Relaxed point defects in Ba2InSbO6 (Fm-3m)

Each is one defect in a periodic cell, named by the atoms that it adds and removes. Nearby atoms may have rearranged, and its site needn't be the most stable one. Unless it was free, the lattice is the bulk crystal's, which may come from another functional.

K in place of one Ba atom (Ba11In6KO36Sb6, charge -1), loosely relaxed in r2SCAN:
60
Lattice="8.2911 4.1455 -4.1455 4.1455 -8.2911 -4.1455 -4.1455 -4.1455 -8.2911" pbc="T T T"
Ba 6.236 -6.22 -14.516
O 1.98 -8.295 -12.562
O 4.113 -6.14 -12.45
O 6.134 -4.182 -12.525
In 0.02 -12.419 -12.42
In 4.122 -8.32 -12.418
O 8.292 -6.311 -12.396
Sb 4.146 -4.151 -12.444
O 4.179 -2.162 -12.438
O 6.294 -8.267 -12.349
O 0.053 -8.267 -10.458
O 4.235 -4.154 -10.453
K 2.067 -10.368 -10.368
Ba 2.068 -6.25 -10.367
Ba 6.216 -6.228 -10.37
Ba 2.067 -2.079 -10.368
Ba 6.225 -2.052 -10.376
O 4.089 -8.252 -10.276
O -0.079 -4.16 -10.29
O 8.199 -4.138 -10.284
O 4.023 -0.028 -10.281
O 1.988 -4.199 -8.396
O 10.28 -4.191 -8.385
In 0.02 -8.317 -8.317
Sb 4.137 -8.301 -8.298
O 4.188 -6.303 -8.273
O -0.028 -6.147 -8.303
O 8.252 -6.138 -8.301
In 4.141 -4.15 -8.293
Sb -0.009 -4.148 -8.29
Sb 8.292 -4.148 -8.294
O 0.065 -2.17 -8.328
O 8.331 -2.158 -8.285
O 4.089 -1.996 -8.298
O 6.125 -0.077 -8.349
Sb 4.148 0.002 -8.303
O 2.16 -8.237 -8.176
O -1.983 -4.154 -8.239
O 6.302 -4.111 -8.205
O 4.234 -8.291 -6.3
O 0.112 -4.182 -6.313
O 8.381 -4.151 -6.305
O 4.22 -0.018 -6.303
Ba 2.072 -6.218 -6.218
Ba 6.219 -6.223 -6.198
Ba 2.044 -2.075 -6.223
Ba 6.214 -2.073 -6.223
Ba 6.219 2.071 -6.244
O 4.045 -4.134 -6.141
O 8.206 -0.001 -6.141
O 4.073 -6.134 -4.192
In -0.023 -4.127 -4.174
O 4.168 -2.159 -4.155
O 1.989 -0.027 -4.222
In 4.143 -0.007 -4.151
Sb 4.145 -4.158 -4.144
O 2.148 -4.116 -4.072
O -0.004 -1.987 -4.116
O 6.303 0.025 -4.065
Ba 2.07 -2.082 -2.074

K in place of one Ba atom (Ba11In6KO36Sb6, charge +1), loosely relaxed in r2SCAN:
60
Lattice="8.2911 4.1455 -4.1455 4.1455 -8.2911 -4.1455 -4.1455 -4.1455 -8.2911" pbc="T T T"
Ba 6.237 -6.269 -14.471
O 2.002 -8.279 -12.558
O 8.314 -6.353 -12.451
O 6.161 -4.263 -12.523
In 8.309 -4.198 -12.467
O 4.329 -2.214 -12.469
In 4.13 -8.352 -12.423
O 6.293 -8.305 -12.379
O 4.101 -6.181 -12.425
Sb 4.174 -4.204 -12.441
O 1.232 -11.072 -12.331
O 0.079 -8.203 -10.461
O 4.236 -4.155 -10.461
Ba 2.148 -6.295 -10.385
Ba 6.237 -6.26 -10.399
Ba 2.087 -2.101 -10.365
O 4.133 -8.309 -10.269
O 8.238 -4.168 -10.304
Ba 6.224 -2.126 -10.296
O 4.038 -0.152 -10.297
O -0.195 -4.184 -10.216
K 2.153 -10.302 -10.121
O 2.077 -4.301 -8.392
O 10.27 -4.216 -8.399
O 0.086 -2.223 -8.359
Sb 4.161 -8.319 -8.285
O 4.218 -6.321 -8.305
O -0.241 -6.069 -8.251
O 8.278 -6.148 -8.311
Sb 0.183 -4.159 -8.293
In 4.201 -4.169 -8.293
Sb 8.302 -4.156 -8.313
O 6.327 -4.088 -8.256
O 8.376 -2.167 -8.328
O 4.076 -2.038 -8.252
O 6.138 -0.122 -8.335
Sb 4.152 -0.041 -8.319
In 8.286 -0.015 -8.307
O 2.164 -8.218 -8.197
O 0.003 -4.136 -6.357
O 4.238 -8.287 -6.285
Ba 6.264 -6.17 -6.346
O 8.382 -4.16 -6.324
O 4.204 -0.013 -6.32
Ba 6.204 2.019 -6.295
Ba 2.101 -6.269 -6.222
Ba 6.241 -2.073 -6.238
Ba 2.084 -2.042 -6.198
O 4.085 -4.202 -6.123
O 8.236 -0.052 -6.134
O 4.171 -2.117 -4.194
O 2.012 -0.049 -4.198
In 4.163 0.007 -4.162
O 4.079 -6.149 -4.088
O 2.209 -4.218 -4.094
Sb 4.199 -4.074 -4.144
O 0.029 -2.02 -4.075
O 6.322 0.053 -4.068
In 8.162 3.948 -4.148
Ba 2.076 -2.155 -2.142

K in place of one Ba atom (Ba11In6KO36Sb6, atomic moments summing to 0.8 μB), loosely relaxed in r2SCAN:
60
Lattice="8.2911 4.1455 -4.1455 4.1455 -8.2911 -4.1455 -4.1455 -4.1455 -8.2911" pbc="T T T"
Ba 6.237 -6.272 -14.482
O 2.001 -8.283 -12.577
O 6.151 -4.285 -12.515
O 4.356 -2.22 -12.474
In 4.128 -8.337 -12.413
O 6.302 -8.263 -12.373
O 8.33 -6.342 -12.446
O 4.082 -6.179 -12.428
Sb 4.171 -4.206 -12.448
O 1.256 -11.098 -12.33
O 0.088 -8.228 -10.47
O 4.219 -4.155 -10.459
Ba 2.099 -6.262 -10.358
Ba 6.225 -6.261 -10.387
O 4.126 -8.285 -10.259
O -0.094 -4.185 -10.316
O 8.227 -4.174 -10.292
Ba 2.055 -2.122 -10.343
Ba 6.242 -2.13 -10.313
O 4.029 -0.15 -10.288
K 2.174 -10.296 -10.134
O 1.985 -4.26 -8.371
O 10.271 -4.223 -8.398
In 0.025 -8.345 -8.322
Sb 4.161 -8.314 -8.279
O 4.193 -6.311 -8.288
O -0.118 -6.184 -8.27
O 8.262 -6.142 -8.316
In 4.145 -4.165 -8.292
Sb 8.295 -4.16 -8.311
Sb 0.029 -4.147 -8.283
O 6.306 -4.089 -8.259
O 8.364 -2.18 -8.314
O 0.149 -2.149 -8.348
O 4.072 -2.033 -8.253
O 6.13 -0.128 -8.334
Sb 4.148 -0.034 -8.313
In 8.294 -0.016 -8.301
O 2.177 -8.246 -8.18
O 4.252 -8.299 -6.283
Ba 6.261 -6.179 -6.344
O 0.095 -4.169 -6.271
O 8.371 -4.157 -6.328
O 4.211 -0.008 -6.315
Ba 6.203 2.02 -6.287
Ba 2.068 -6.245 -6.245
Ba 2.06 -2.062 -6.22
Ba 6.235 -2.075 -6.236
O 4.079 -4.188 -6.132
O 8.251 -0.055 -6.146
Sb 4.202 -4.085 -4.151
O 4.18 -2.127 -4.192
O 2.005 -0.036 -4.202
In 4.164 0.005 -4.173
O 4.076 -6.145 -4.123
O 2.22 -4.216 -4.078
O 0.045 -2.015 -4.07
O 6.337 0.074 -4.101
In 8.173 3.948 -4.144
Ba 2.105 -2.145 -2.135
